Relaxed structures from a DFT study of interstitial H in amorphous In-Ga-Zn oxide (In:Ga:Zn = 2:1:2)

They can include metastable forms and reference structures, such as a clean host or a free molecule. Learned potentials proposed many of the starting structures, and made any amorphous part.

A periodic cell (Ga14HIn28O91Zn28, charge +1), relaxed in r2SCAN:
162
Lattice="12.817 0 0 0 12.817 0 0 0 12.817" pbc="T T T"
Ga 0.721 0.06 0.146
Zn 6.218 0.877 0.058
In 3.528 1.906 0.094
O 2.102 6.024 0.108
Ga 3.197 7.518 0.075
Zn 8.255 7.94 0.095
O 2.241 9.041 0.164
O 5.839 9.023 0.46
O 8.755 9.667 0.665
Zn 10.764 11.073 0.667
O 6.959 11.936 0.694
O 2.311 3.454 0.819
O 11.944 9.525 0.845
O 7.6 6.219 0.864
O 11.967 12.586 0.961
O 2.174 0.646 1.14
Zn 10.96 7.868 1.143
O 12.256 2.857 1.179
O 4.125 11.224 1.296
O 9.172 1.419 1.393
O 5.182 1.846 1.398
Zn 11.065 4.447 1.408
O 12.026 6.172 1.422
Zn 5.851 7.297 1.427
Ga 5.813 10.559 1.47
Zn 11.159 1.297 1.69
Zn 2.992 5.163 1.723
O 3.913 7.125 1.791
Zn 8.288 12.496 2.005
Ga 1.078 3.03 2.056
Ga 2.896 12.154 2.239
Zn 0.196 9.708 2.438
O 9.784 11.275 2.492
O 9.729 7.967 2.62
O 1.321 11.267 2.577
Ga 5.533 3.013 2.731
Ga 8.857 9.63 2.681
O 4.423 4.487 2.813
In 8.096 5.639 2.84
O 7.038 10.21 2.796
O 7.247 3.672 2.859
O 9.885 4.231 2.93
O 1.33 4.74 3.032
In 0.26 6.482 3.214
O 1.19 8.253 3.184
O 6.448 7.074 3.308
Zn 3.122 8.316 3.319
In 8.788 2.295 3.367
O 7.704 0.446 3.639
O 10.736 1.239 3.606
O 1.357 2.104 3.629
O 4.361 9.656 3.931
O 3.031 12.555 4.044
In 4.91 5.892 4.234
O 12.139 10.365 4.17
In 10.796 12.012 4.198
O 5.293 2.195 4.378
In 6.379 9.072 4.404
Ga 1.084 11.68 4.353
Zn 12.39 1.765 4.51
Zn 10.11 7.694 4.538
O 11.734 6.197 4.748
O 8.721 9.322 4.655
Zn 1.227 3.901 4.791
O 8.919 6.111 4.753
O 3.32 6.989 4.844
In 3.369 1.669 4.861
In 10.322 4.501 4.988
Ga 7.488 12.265 5.151
O 12.669 12.802 5.15
O 8.781 2.928 5.43
O 12.21 3.443 5.405
O 6.278 5.006 5.499
In 3.913 11.041 5.479
Zn 6.692 2.953 5.567
O 6.212 10.984 5.592
O 1.771 10.638 5.689
O 9.312 12.002 5.713
O 2.628 3.303 5.882
Zn 7.595 6.54 6.03
In 12.803 9.502 6.001
O 6.33 7.972 6.151
O 10.93 8.3 6.275
O 7.276 0.778 6.431
O 3.862 0.256 6.481
In 9.602 10 6.49
O 0.923 7.777 6.662
In 3.045 7.633 6.805
In 12.095 6.501 6.864
In 9.126 1.441 7.067
O 10.679 4.82 7.085
O 3.955 9.617 7.138
O 11.551 10.867 7.127
O 11.151 1.608 7.151
Zn 12.224 12.749 7.154
O 5.695 2.89 7.334
Ga 11.938 3.291 7.38
In 5.762 4.933 7.515
In 5.577 0.774 7.562
O 0.527 4.597 7.583
O 3.84 5.796 7.566
In 6.115 9.513 7.574
In 2.578 4.115 7.806
Zn 2.629 0.772 7.939
O 7.78 5.758 7.85
O 8.231 9.824 8.021
O 0.777 0.666 8.223
O 5.873 11.55 8.428
O 8.515 2.739 8.605
O 3.263 2.427 8.743
In 9.44 4.513 8.715
O 2.658 7.927 8.956
In 2.914 10.04 8.991
Zn 11.746 10.352 9.026
O 12.163 6.619 9.051
O 5.711 8.085 9.087
H 9.477 9.228 9.139
Zn 7.757 11.337 9.151
O 8.892 0.061 9.274
O 11.654 3.606 9.337
O 0.816 9.99 9.341
O 2.985 12.149 9.307
Ga 0.212 4.978 9.535
O 5.883 1.194 9.607
O 5.595 5.059 9.633
Zn 0.833 7.977 9.567
O 10.354 9.112 9.577
O 2.112 5.116 9.746
Zn 3.831 6.484 9.718
In 7.154 6.619 9.666
In 4.907 3.025 9.876
Zn 7.791 1.599 9.959
O 11.717 12.032 9.96
In 0.948 12.472 10.058
O 9.17 5.797 10.288
In 4.972 12.117 10.3
In 10.755 7.336 10.55
Ga 10.208 12.747 10.598
O 4.077 10.228 10.806
O 6.884 10.828 10.886
In 5.65 8.863 11.121
O 7.525 7.923 11.162
O 12.731 7.848 11.34
O 10.359 1.595 11.398
In 12.033 2.8 11.447
O 0.103 4.668 11.443
O 0.674 1.272 11.519
O 4.333 7.207 11.491
O 3.926 3.428 11.58
Zn 2.329 4.504 11.661
O 7.474 1.95 11.828
O 4.546 0.325 11.995
O 1.291 11.4 11.96
O 9.611 11.74 12.017
Zn 0.517 9.512 12.235
Zn 8.906 5.487 12.298
Ga 8.02 10.905 12.308
O 10.059 7.096 12.455
Zn 3.136 10.684 12.475
Ga 9.076 2.279 12.59
Zn 0.229 6.319 12.566
O 9.913 3.92 12.685

A periodic cell (Ga14HIn28O91Zn28, charge +1), relaxed in HSE06:
162
Lattice="12.817 0 0 0 12.817 0 0 0 12.817" pbc="T T T"
Zn 6.249 0.894 0.035
In 3.527 1.885 0.128
O 2.091 6.012 0.115
Ga 3.195 7.495 0.081
Zn 8.238 7.94 0.108
Ga 0.748 0.031 0.151
O 2.246 9.016 0.161
O 5.817 9.027 0.466
O 8.724 9.66 0.676
Zn 10.785 11.074 0.698
O 6.969 11.951 0.7
O 2.303 3.423 0.856
O 7.588 6.219 0.908
O 11.946 9.513 0.858
O 12.002 12.582 0.979
O 2.204 0.601 1.143
Zn 10.935 7.863 1.115
O 12.243 2.871 1.217
O 4.143 11.241 1.288
O 9.166 1.436 1.394
O 5.22 1.894 1.352
Zn 11.03 4.44 1.384
O 12.003 6.168 1.41
Zn 5.851 7.298 1.436
Ga 5.827 10.569 1.457
Zn 11.162 1.297 1.666
Zn 2.973 5.149 1.724
O 3.909 7.123 1.797
Zn 8.284 12.503 2.038
Ga 1.051 3.048 2.084
Ga 2.911 12.126 2.264
Zn 0.197 9.696 2.455
O 9.778 11.263 2.494
O 9.743 7.978 2.619
O 1.346 11.239 2.601
Ga 5.517 3.026 2.71
Ga 8.848 9.621 2.695
O 4.447 4.519 2.782
O 7.031 10.221 2.798
O 9.87 4.234 2.945
In 8.083 5.628 2.859
O 7.228 3.667 2.998
O 1.319 4.753 3.05
In 0.222 6.469 3.195
O 1.174 8.213 3.158
O 6.443 7.095 3.324
Zn 3.097 8.329 3.332
In 8.821 2.289 3.363
O 10.743 1.219 3.592
O 1.346 2.113 3.643
O 7.722 0.465 3.68
O 4.333 9.677 3.948
O 3.024 12.557 4.062
In 4.876 5.94 4.186
O 12.159 10.359 4.185
In 10.826 11.996 4.169
O 5.25 2.187 4.33
In 6.35 9.106 4.402
Ga 1.095 11.672 4.366
Zn 12.38 1.758 4.51
Zn 10.089 7.685 4.54
O 8.695 9.276 4.654
Zn 1.212 3.895 4.805
O 8.9 6.098 4.766
O 11.735 6.187 4.756
In 3.364 1.661 4.882
O 3.315 7.013 4.866
In 10.331 4.517 4.986
O 12.674 12.793 5.143
Ga 7.537 12.233 5.168
O 8.789 2.953 5.417
Zn 6.691 3.083 5.389
O 12.191 3.438 5.41
O 6.2 5.077 5.489
In 3.911 11.05 5.503
O 6.205 10.996 5.584
O 9.354 11.897 5.628
O 1.774 10.64 5.704
O 2.622 3.293 5.885
Zn 7.517 6.58 5.979
In 12.802 9.52 6.025
O 6.301 8.035 6.15
O 10.94 8.295 6.269
O 3.89 0.265 6.495
In 9.605 9.971 6.476
O 7.406 0.605 6.568
O 0.924 7.804 6.673
In 3.047 7.653 6.815
In 12.122 6.505 6.857
In 9.131 1.545 7.048
O 11.148 1.613 7.137
O 10.679 4.814 7.108
O 11.553 10.859 7.144
Zn 12.229 12.754 7.145
O 5.853 2.863 7.168
O 3.951 9.632 7.159
Ga 11.948 3.297 7.38
In 5.627 0.81 7.521
O 0.536 4.661 7.517
In 5.702 4.862 7.494
O 3.829 5.805 7.588
In 6.124 9.549 7.58
In 2.559 4.135 7.786
O 7.671 5.793 7.814
Zn 2.656 0.776 7.975
O 8.246 9.838 8.011
O 0.801 0.608 8.235
O 5.884 11.564 8.444
O 8.594 2.76 8.642
In 9.281 4.618 8.588
O 3.365 2.471 8.653
O 12.165 6.602 9.048
O 2.639 7.941 8.951
In 2.928 10.04 9.007
Zn 11.731 10.376 9.043
O 5.722 8.138 9.096
H 9.485 9.225 9.112
Zn 7.773 11.348 9.154
O 11.879 3.495 9.307
O 0.827 10.016 9.342
O 3.001 12.143 9.326
O 8.9 0.057 9.377
Ga 0.236 4.977 9.52
O 5.889 1.235 9.565
O 5.6 4.983 9.61
In 7.064 6.611 9.65
Zn 0.812 8.003 9.559
O 10.35 9.099 9.562
O 2.115 5.09 9.741
Zn 3.755 6.473 9.728
Zn 7.8 1.601 9.951
In 4.883 3 9.958
O 11.722 12.025 10.024
In 0.958 12.412 10.059
O 9.152 5.83 10.213
In 4.984 12.126 10.285
In 10.749 7.326 10.523
Ga 10.222 12.757 10.663
O 4.092 10.242 10.81
O 6.908 10.794 10.902
In 5.64 8.863 11.135
O 7.421 7.781 11.228
In 12.128 2.733 11.335
O 12.715 7.835 11.332
O 0.105 4.641 11.441
O 0.735 1.229 11.516
O 10.419 1.61 11.458
O 4.302 7.209 11.471
O 3.863 3.403 11.605
Zn 2.276 4.477 11.688
O 7.503 1.973 11.817
O 4.589 0.39 11.941
O 1.299 11.373 11.968
O 9.623 11.75 12.074
Zn 8.846 5.525 12.246
Zn 0.515 9.486 12.257
Ga 8.031 10.917 12.323
O 10.033 7.109 12.413
Zn 3.139 10.653 12.484
Ga 9.092 2.31 12.592
Zn 0.215 6.3 12.558
O 9.813 3.976 12.723

A periodic cell (Ga14In28O91Zn28), relaxed in r2SCAN:
161
Lattice="12.817 0 0 0 12.817 0 0 0 12.817" pbc="T T T"
Ga 0.715 0.077 0.139
Zn 6.223 0.874 0.083
In 3.534 1.935 0.093
O 2.053 6.041 0.111
Ga 3.166 7.519 0.074
Zn 8.269 7.935 0.082
O 2.223 9.049 0.194
O 5.821 9.023 0.471
O 8.747 9.661 0.678
Zn 10.761 11.071 0.687
O 6.962 11.935 0.716
O 2.314 3.47 0.829
O 7.657 6.205 0.841
O 11.95 9.529 0.819
O 11.961 12.588 0.946
O 2.167 0.679 1.132
Zn 10.949 7.879 1.089
O 12.256 2.831 1.215
O 4.134 11.247 1.286
O 9.168 1.404 1.41
O 5.175 1.85 1.411
Zn 11.072 4.42 1.41
O 11.995 6.165 1.386
Zn 5.859 7.293 1.416
Ga 5.806 10.55 1.494
Zn 11.157 1.271 1.728
Zn 2.98 5.176 1.729
O 3.911 7.109 1.776
Zn 8.287 12.465 2.046
Ga 1.085 3.024 2.064
Ga 2.905 12.187 2.22
Zn 0.232 9.703 2.386
O 1.339 11.28 2.534
O 9.798 11.256 2.52
O 9.756 7.965 2.603
Ga 5.533 3.018 2.742
Ga 8.867 9.616 2.714
O 4.429 4.494 2.811
In 8.11 5.608 2.816
O 7.049 10.209 2.803
O 7.259 3.643 2.853
O 9.891 4.196 2.933
O 1.32 4.741 3.032
In 0.231 6.477 3.179
O 1.186 8.24 3.169
O 6.465 7.053 3.282
Zn 3.121 8.309 3.304
In 8.789 2.258 3.397
O 10.723 1.188 3.637
O 1.363 2.103 3.64
O 7.752 0.387 3.708
O 4.382 9.644 3.881
O 3.056 12.572 4.017
O 12.181 10.377 4.129
In 4.918 5.902 4.234
Ga 1.053 11.66 4.311
In 10.765 11.957 4.284
O 5.3 2.191 4.383
In 6.405 9.061 4.408
Zn 12.388 1.739 4.504
Zn 10.084 7.704 4.527
O 8.92 6.097 4.734
O 11.759 6.143 4.745
O 8.72 9.303 4.692
Zn 1.205 3.905 4.799
O 3.312 6.985 4.825
In 3.368 1.677 4.863
In 10.324 4.486 4.989
Ga 7.528 12.193 5.226
O 12.681 12.79 5.154
O 12.201 3.407 5.409
In 3.913 11.052 5.422
O 8.782 2.906 5.451
O 6.278 4.984 5.482
Zn 6.703 2.932 5.577
O 1.793 10.621 5.618
O 6.166 10.973 5.577
O 9.328 11.918 5.82
O 2.638 3.329 5.867
Zn 7.576 6.537 5.992
In 0.013 9.484 5.955
O 6.237 7.911 6.12
O 10.979 8.274 6.197
O 3.849 0.267 6.474
O 7.277 0.741 6.465
O 0.936 7.768 6.649
In 9.678 9.874 6.747
In 3.047 7.629 6.789
In 12.1 6.495 6.863
In 9.123 1.398 7.11
O 10.68 4.806 7.081
O 3.914 9.63 7.104
O 11.635 10.854 7.097
O 11.147 1.583 7.171
Zn 12.245 12.733 7.165
O 5.713 2.885 7.334
Ga 11.932 3.267 7.384
In 5.76 4.932 7.5
O 3.84 5.796 7.549
In 6.029 9.508 7.531
In 5.564 0.769 7.578
O 0.525 4.561 7.58
In 2.577 4.117 7.802
O 7.772 5.766 7.817
Zn 2.632 0.78 7.944
O 8.022 9.899 7.892
O 0.78 0.69 8.23
O 5.802 11.568 8.45
O 8.529 2.732 8.629
O 3.281 2.438 8.736
In 9.43 4.522 8.703
O 2.657 7.941 8.938
O 12.194 6.605 9.03
In 2.937 10.056 8.99
Zn 11.77 10.306 9.05
O 5.667 8.087 9.084
O 10.399 9.046 9.11
Zn 7.731 11.29 9.154
O 8.861 0.038 9.286
O 11.643 3.601 9.337
O 2.987 12.17 9.318
O 0.869 10.05 9.394
Ga 0.21 4.98 9.53
Zn 0.825 7.995 9.537
O 5.88 1.222 9.624
O 5.601 5.08 9.617
In 7.17 6.666 9.621
O 2.116 5.124 9.735
Zn 3.839 6.503 9.702
In 4.912 3.053 9.88
O 11.709 12.03 9.926
Zn 7.788 1.592 9.979
In 0.945 12.446 10.049
O 9.159 5.837 10.242
In 4.964 12.138 10.32
In 10.689 7.537 10.398
Ga 10.198 12.718 10.589
O 4.067 10.239 10.822
O 6.866 10.835 10.907
In 5.631 8.867 11.126
O 7.488 7.92 11.173
O 12.722 7.88 11.299
O 10.345 1.569 11.399
In 12.013 2.787 11.408
O 0.123 4.64 11.438
O 0.66 1.27 11.502
O 4.303 7.218 11.491
O 3.918 3.458 11.579
Zn 2.306 4.522 11.662
O 7.477 1.948 11.852
O 4.55 0.35 12.009
O 1.295 11.413 11.974
O 9.615 11.706 12.01
Zn 8.995 5.518 12.232
Zn 0.518 9.524 12.192
O 10.09 7.166 12.344
Ga 8.012 10.899 12.321
Zn 0.177 6.339 12.503
Zn 3.125 10.68 12.489
Ga 9.084 2.269 12.607
O 9.934 3.912 12.667

A periodic cell (Ga14HIn28O91Zn28, charge -1), relaxed in r2SCAN:
162
Lattice="12.817 0 0 0 12.817 0 0 0 12.817" pbc="T T T"
O 2.162 5.996 0.135
Ga 3.244 7.511 0.115
Ga 0.71 12.775 0.144
In 3.502 1.792 0.168
O 2.359 9.076 0.213
O 5.869 8.997 0.405
Zn 10.69 10.958 0.605
O 7.054 11.82 0.592
O 8.851 9.588 0.686
O 7.632 6.265 0.849
O 11.932 9.44 0.812
O 2.293 3.366 0.904
O 11.932 12.478 0.91
Zn 10.933 7.757 1.023
O 2.162 0.5 1.157
O 12.211 2.794 1.165
O 4.186 11.216 1.27
O 9.162 1.357 1.392
O 5.229 1.777 1.366
Zn 11.005 4.399 1.385
O 12.012 6.095 1.417
Zn 5.897 7.289 1.405
Ga 5.882 10.545 1.391
Zn 11.147 1.196 1.668
Zn 2.969 5.11 1.741
O 3.963 7.114 1.812
Zn 8.278 12.402 1.98
Ga 1.002 3.003 2.095
Ga 2.887 11.997 2.247
Zn 0.082 9.64 2.464
O 9.8 11.203 2.49
O 9.811 7.885 2.596
O 1.297 11.149 2.591
Ga 5.536 2.978 2.682
Ga 8.887 9.537 2.666
O 7.066 10.163 2.747
O 4.429 4.458 2.788
In 8.114 5.616 2.82
O 7.249 3.641 2.855
O 9.889 4.187 2.96
O 1.153 8.171 3.045
O 1.283 4.693 3.071
In 0.197 6.43 3.249
Zn 3.075 8.354 3.239
O 6.452 7.052 3.296
In 8.8 2.245 3.361
O 7.745 0.381 3.643
O 10.729 1.169 3.589
O 1.275 2.031 3.629
O 4.312 9.708 3.855
O 2.982 12.509 4.015
In 4.835 5.913 4.208
O 12.143 10.303 4.217
In 10.769 11.941 4.199
O 5.283 2.163 4.33
In 6.326 9.076 4.331
Ga 1.016 11.61 4.357
Zn 10.142 7.631 4.528
Zn 12.335 1.697 4.57
O 8.702 9.184 4.634
O 8.911 6.077 4.737
O 3.261 7.065 4.742
In 3.337 1.637 4.768
Zn 1.125 3.853 4.847
O 11.728 6.137 4.827
In 10.299 4.473 5.054
Ga 7.537 12.235 5.187
O 12.61 12.727 5.188
O 8.74 2.935 5.412
Zn 6.661 3.11 5.442
O 12.136 3.374 5.44
O 6.223 5.066 5.449
In 3.887 11.048 5.443
O 6.203 10.971 5.536
O 1.753 10.616 5.698
O 9.314 11.799 5.677
O 2.576 3.203 5.83
Zn 7.494 6.618 5.874
O 6.202 8.031 6.091
In 12.808 9.482 6.106
O 10.961 8.277 6.245
O 3.888 0.248 6.399
O 7.373 0.658 6.54
In 9.58 9.87 6.526
O 0.905 7.727 6.697
In 3.029 7.593 6.756
In 12.01 6.479 7.009
O 3.911 9.619 7.091
In 9.052 1.645 7.186
O 11.088 1.579 7.185
O 5.874 2.955 7.232
O 10.643 4.733 7.201
O 3.792 5.702 7.173
O 11.518 10.787 7.241
Zn 12.102 12.702 7.229
In 5.565 0.905 7.491
Ga 11.91 3.248 7.479
O 0.548 4.539 7.539
In 6.059 9.633 7.467
In 5.753 5.023 7.559
In 2.623 4.079 7.731
O 7.593 6.013 7.723
Zn 2.599 0.688 7.806
O 8.177 9.767 8.043
O 0.768 0.621 8.156
O 5.838 11.635 8.308
O 3.332 2.325 8.563
O 8.618 2.95 8.734
In 9.144 4.944 8.726
O 9.853 7.062 8.812
O 2.86 7.841 8.957
In 2.947 10.014 8.962
O 12.46 6.553 9.125
O 5.911 8.259 9.085
Zn 11.813 10.325 9.138
Zn 7.734 11.424 9.059
O 8.884 0.156 9.245
O 0.875 9.856 9.222
In 7.87 7.557 9.304
O 2.974 12.136 9.26
O 11.957 3.41 9.413
O 5.151 4.939 9.521
O 5.885 1.25 9.568
Ga 0.342 4.861 9.553
Zn 1.044 7.878 9.582
O 2.208 4.988 9.741
Zn 7.774 1.735 9.949
In 4.775 2.974 9.912
Zn 3.854 6.349 9.858
O 11.747 12.107 9.875
H 10.805 9.408 10.028
In 0.987 12.536 10.035
In 4.989 12.147 10.218
O 8.125 5.654 10.406
In 11.005 7.576 10.441
Ga 10.191 12.724 10.563
O 4.096 10.226 10.754
O 6.814 11.085 10.79
In 5.663 8.861 11.087
O 7.841 8.703 11.156
O 0.122 7.815 11.392
O 10.4 1.509 11.489
In 12.077 2.732 11.472
O 0.205 4.591 11.514
O 4.396 7.218 11.539
O 0.74 1.226 11.564
O 3.832 3.291 11.643
Zn 2.292 4.406 11.729
O 7.47 1.889 11.841
O 9.635 11.517 11.834
O 1.301 11.347 11.901
O 4.502 0.254 11.968
Zn 8.748 5.383 12.129
Ga 8.047 10.602 12.083
O 10.136 6.976 12.227
Zn 0.606 9.472 12.321
Zn 3.202 10.729 12.417
Ga 9.065 2.239 12.597
Zn 0.261 6.255 12.592
O 9.834 3.909 12.697
Zn 6.228 0.733 12.815
Zn 8.383 7.854 12.8

A periodic cell (Ga14HIn28O91Zn28, charge -1), relaxed in HSE06:
162
Lattice="12.817 0 0 0 12.817 0 0 0 12.817" pbc="T T T"
O 2.162 5.977 0.117
Ga 3.245 7.488 0.104
Ga 0.724 12.768 0.142
In 3.515 1.787 0.177
O 2.349 9.042 0.195
O 5.856 9.003 0.41
Zn 10.706 10.963 0.619
O 7.053 11.831 0.61
O 8.829 9.595 0.692
O 11.943 9.44 0.817
O 2.31 3.349 0.926
O 7.627 6.27 0.874
O 11.953 12.485 0.918
Zn 10.929 7.761 1.011
O 2.179 0.491 1.148
O 12.218 2.802 1.187
O 5.247 1.811 1.345
O 4.183 11.213 1.281
O 9.166 1.373 1.394
Zn 10.999 4.389 1.379
O 12.008 6.094 1.4
Zn 5.889 7.298 1.419
Ga 5.885 10.551 1.391
Zn 11.154 1.203 1.657
Zn 2.969 5.098 1.735
O 3.951 7.111 1.806
Zn 8.283 12.415 1.994
Ga 1.005 3.011 2.102
Ga 2.896 12.007 2.261
Zn 0.107 9.64 2.466
O 9.798 11.206 2.489
O 9.829 7.913 2.593
O 1.315 11.153 2.607
Ga 5.53 2.988 2.678
Ga 8.884 9.544 2.671
O 4.456 4.485 2.772
In 8.092 5.604 2.83
O 7.057 10.154 2.75
O 7.244 3.637 2.908
O 9.878 4.195 2.964
O 1.279 4.704 3.07
O 1.144 8.153 3.064
In 0.178 6.424 3.224
O 6.446 7.057 3.308
Zn 3.072 8.342 3.259
In 8.815 2.247 3.36
O 10.728 1.159 3.58
O 1.27 2.044 3.637
O 7.755 0.397 3.659
O 4.305 9.709 3.885
O 2.986 12.521 4.03
In 4.839 5.923 4.194
O 12.152 10.312 4.215
In 10.78 11.938 4.183
O 5.255 2.167 4.31
In 6.318 9.098 4.341
Ga 1.024 11.615 4.364
Zn 10.122 7.636 4.525
Zn 12.328 1.701 4.555
O 8.706 9.188 4.631
O 8.895 6.077 4.732
In 3.342 1.634 4.804
Zn 1.123 3.847 4.839
O 11.731 6.139 4.813
O 3.291 7.069 4.769
In 10.294 4.491 5.044
Ga 7.561 12.231 5.191
O 12.609 12.729 5.174
O 8.75 2.945 5.401
Zn 6.651 3.129 5.397
O 12.122 3.382 5.429
O 6.191 5.076 5.457
In 3.885 11.048 5.459
O 6.205 10.992 5.534
O 9.335 11.773 5.641
O 1.752 10.616 5.699
O 2.574 3.21 5.83
Zn 7.474 6.612 5.886
O 6.231 8.067 6.093
In 12.804 9.485 6.085
O 10.965 8.275 6.242
O 3.903 0.249 6.419
In 9.584 9.867 6.515
O 7.426 0.622 6.575
O 0.91 7.75 6.696
In 3.032 7.602 6.767
In 12.036 6.48 6.977
O 3.921 9.625 7.106
O 11.089 1.593 7.179
In 9.061 1.69 7.166
O 5.887 2.924 7.188
O 10.635 4.754 7.19
O 3.787 5.716 7.214
O 11.526 10.776 7.232
Zn 12.109 12.709 7.205
Ga 11.897 3.273 7.449
In 5.604 0.881 7.479
O 0.538 4.569 7.509
In 6.079 9.643 7.475
In 5.735 4.975 7.554
In 2.603 4.1 7.721
O 7.556 5.988 7.73
Zn 2.619 0.688 7.853
O 8.184 9.81 8.013
O 0.784 0.536 8.171
O 5.845 11.635 8.324
O 3.3 2.36 8.555
O 8.632 2.956 8.724
In 9.122 4.949 8.711
O 9.798 7.047 8.849
O 2.848 7.854 8.954
In 2.967 10.011 8.975
O 12.435 6.565 9.1
O 5.919 8.279 9.092
Zn 11.82 10.33 9.124
Zn 7.751 11.429 9.066
O 8.893 0.16 9.287
O 0.898 9.89 9.273
O 2.996 12.124 9.287
O 11.989 3.403 9.376
In 7.823 7.497 9.35
O 5.875 1.261 9.547
Ga 0.329 4.88 9.533
O 5.133 4.899 9.508
Zn 1.027 7.894 9.571
O 2.184 5.003 9.728
Zn 3.857 6.344 9.836
Zn 7.775 1.732 9.937
In 4.739 2.95 9.911
O 11.745 12.083 9.92
H 10.801 9.389 10.017
In 0.99 12.465 10.039
In 5.004 12.145 10.229
O 8.097 5.61 10.406
In 10.984 7.577 10.434
Ga 10.195 12.724 10.591
O 4.111 10.228 10.764
O 6.827 11.09 10.804
In 5.66 8.862 11.096
O 7.811 8.683 11.16
In 12.118 2.692 11.4
O 0.098 7.795 11.378
O 0.747 1.192 11.542
O 10.426 1.522 11.5
O 0.189 4.564 11.491
O 4.395 7.219 11.526
O 3.787 3.256 11.624
Zn 2.277 4.398 11.707
O 7.497 1.892 11.832
O 1.309 11.334 11.917
O 9.637 11.524 11.863
O 4.534 0.285 11.955
Zn 8.721 5.39 12.137
Ga 8.045 10.621 12.104
O 10.114 6.991 12.216
Zn 0.599 9.451 12.31
Zn 3.199 10.692 12.432
Ga 9.079 2.251 12.596
Zn 0.26 6.232 12.574
O 9.796 3.926 12.722
Zn 6.248 0.752 12.807
Zn 8.372 7.864 12.809

A periodic cell (Ga14HIn28O91Zn28, charge +1), relaxed in r2SCAN:
162
Lattice="12.817 0 0 0 12.817 0 0 0 12.817" pbc="T T T"
O 2.184 5.968 0.102
Ga 3.241 7.506 0.078
Zn 8.352 7.919 0.073
In 3.499 1.736 0.184
O 2.348 9.064 0.158
Ga 0.684 12.738 0.153
O 5.917 8.974 0.378
Zn 10.654 10.952 0.63
O 7.043 11.804 0.612
O 7.596 6.231 0.737
O 8.853 9.652 0.721
O 2.299 3.335 0.896
O 11.924 9.449 0.946
O 11.912 12.453 0.942
O 2.153 0.42 1.154
O 12.202 2.789 1.158
Zn 10.961 7.775 1.186
O 4.154 11.108 1.299
O 9.157 1.388 1.383
O 5.239 1.764 1.372
Zn 11.013 4.394 1.374
O 12.032 6.09 1.444
Zn 5.873 7.24 1.355
Ga 5.88 10.516 1.382
Zn 11.133 1.187 1.678
Zn 2.988 5.097 1.725
O 3.954 7.098 1.775
Zn 8.275 12.442 1.969
Ga 1.002 2.984 2.084
Ga 2.896 11.957 2.3
O 9.767 11.219 2.536
O 9.573 7.763 2.551
Zn 0.072 9.644 2.612
Ga 5.591 2.972 2.676
Ga 8.855 9.543 2.683
O 7.273 3.72 2.811
O 4.439 4.426 2.768
In 8.169 5.7 2.758
O 7.03 10.083 2.798
O 1.296 11.161 2.762
O 9.906 4.235 2.95
O 1.172 8.133 2.974
O 1.294 4.682 3.053
Zn 3.065 8.257 3.24
In 0.226 6.411 3.266
O 6.441 7.037 3.27
In 8.764 2.292 3.355
O 7.67 0.44 3.596
O 10.683 1.202 3.59
O 1.267 2.033 3.642
O 4.147 9.699 3.919
O 3.274 12.576 3.958
In 4.919 5.801 4.213
In 10.701 11.967 4.24
In 6.088 9.046 4.288
O 5.356 2.28 4.39
O 12.122 10.256 4.425
Zn 12.295 1.74 4.538
Zn 10.136 7.599 4.485
Ga 0.834 11.517 4.487
In 3.405 1.67 4.737
O 9.079 9.233 4.655
Zn 1.18 3.815 4.818
O 8.904 6.076 4.756
O 11.652 6.31 4.807
O 3.38 6.993 4.767
In 10.28 4.481 5.047
Ga 7.382 12.35 5.155
O 12.512 12.776 5.207
O 8.741 2.957 5.434
O 12.158 3.445 5.418
O 6.141 10.994 5.497
In 3.846 11.135 5.469
Zn 6.67 3.159 5.59
O 6.281 5.152 5.61
O 9.192 12.009 5.707
O 2.715 3.324 5.752
Zn 7.551 6.709 5.896
O 1.73 10.81 5.898
O 6.281 8.113 6.082
O 3.825 0.32 6.431
O 7.195 0.808 6.484
O 0.992 7.681 6.506
In 9.578 10.066 6.491
In 0.117 9.566 6.558
In 3.096 7.593 6.75
O 10.971 8.184 6.837
In 12.268 6.331 6.904
In 9.015 1.531 7.136
O 11.047 1.616 7.142
O 3.874 9.619 7.102
O 10.699 4.772 7.189
O 11.391 10.893 7.246
Zn 12.063 12.758 7.229
O 5.887 3.129 7.412
O 3.863 5.785 7.44
In 5.439 1.062 7.55
Ga 11.93 3.222 7.474
O 0.611 4.511 7.514
In 6.005 9.704 7.452
In 2.712 4.056 7.699
In 5.877 5.222 7.707
Zn 2.507 0.671 7.809
O 7.839 6.256 7.832
H 10.74 8.266 7.82
O 8.142 9.869 7.968
O 0.679 0.735 8.197
O 5.778 11.696 8.29
O 3.433 2.283 8.506
In 9.154 4.794 8.597
O 8.578 2.88 8.707
O 0.646 9.692 8.779
O 2.762 7.851 8.983
O 6.058 8.299 9.049
In 2.824 9.992 8.957
O 12.361 6.458 9.103
Zn 7.644 11.499 9.056
O 8.892 0.151 9.194
In 8.166 7.997 9.224
Zn 11.526 10.227 9.178
O 10.318 8.698 9.303
O 2.829 12.091 9.255
O 11.984 3.379 9.392
O 5.855 1.245 9.62
Ga 0.374 4.809 9.558
Zn 0.936 7.84 9.571
O 2.239 4.923 9.729
O 5.356 5.025 9.69
Zn 3.827 6.329 9.828
In 4.835 3.048 9.899
O 11.704 11.959 9.936
Zn 7.75 1.67 9.955
In 0.889 12.593 10.054
O 9.196 6.058 10.21
In 4.915 12.134 10.204
In 10.989 7.242 10.599
Ga 10.167 12.708 10.561
O 4.058 10.198 10.703
O 6.782 11.095 10.779
In 5.656 8.84 11.041
O 7.849 8.726 11.194
O 10.37 1.504 11.449
O 0.08 7.826 11.386
In 12.03 2.756 11.502
O 0.177 4.615 11.505
O 4.39 7.214 11.5
O 0.668 1.222 11.595
O 3.782 3.186 11.59
Zn 2.294 4.354 11.742
O 7.45 1.885 11.837
O 9.613 11.505 11.825
O 1.243 11.313 11.87
O 4.466 0.147 12.011
Zn 8.889 5.484 12.136
Ga 8.018 10.612 12.079
O 10.131 7.028 12.45
Zn 0.562 9.452 12.429
Zn 3.196 10.74 12.4
Ga 9.05 2.241 12.579
O 9.869 3.905 12.618
Zn 0.298 6.258 12.638
Zn 6.207 0.707 12.808
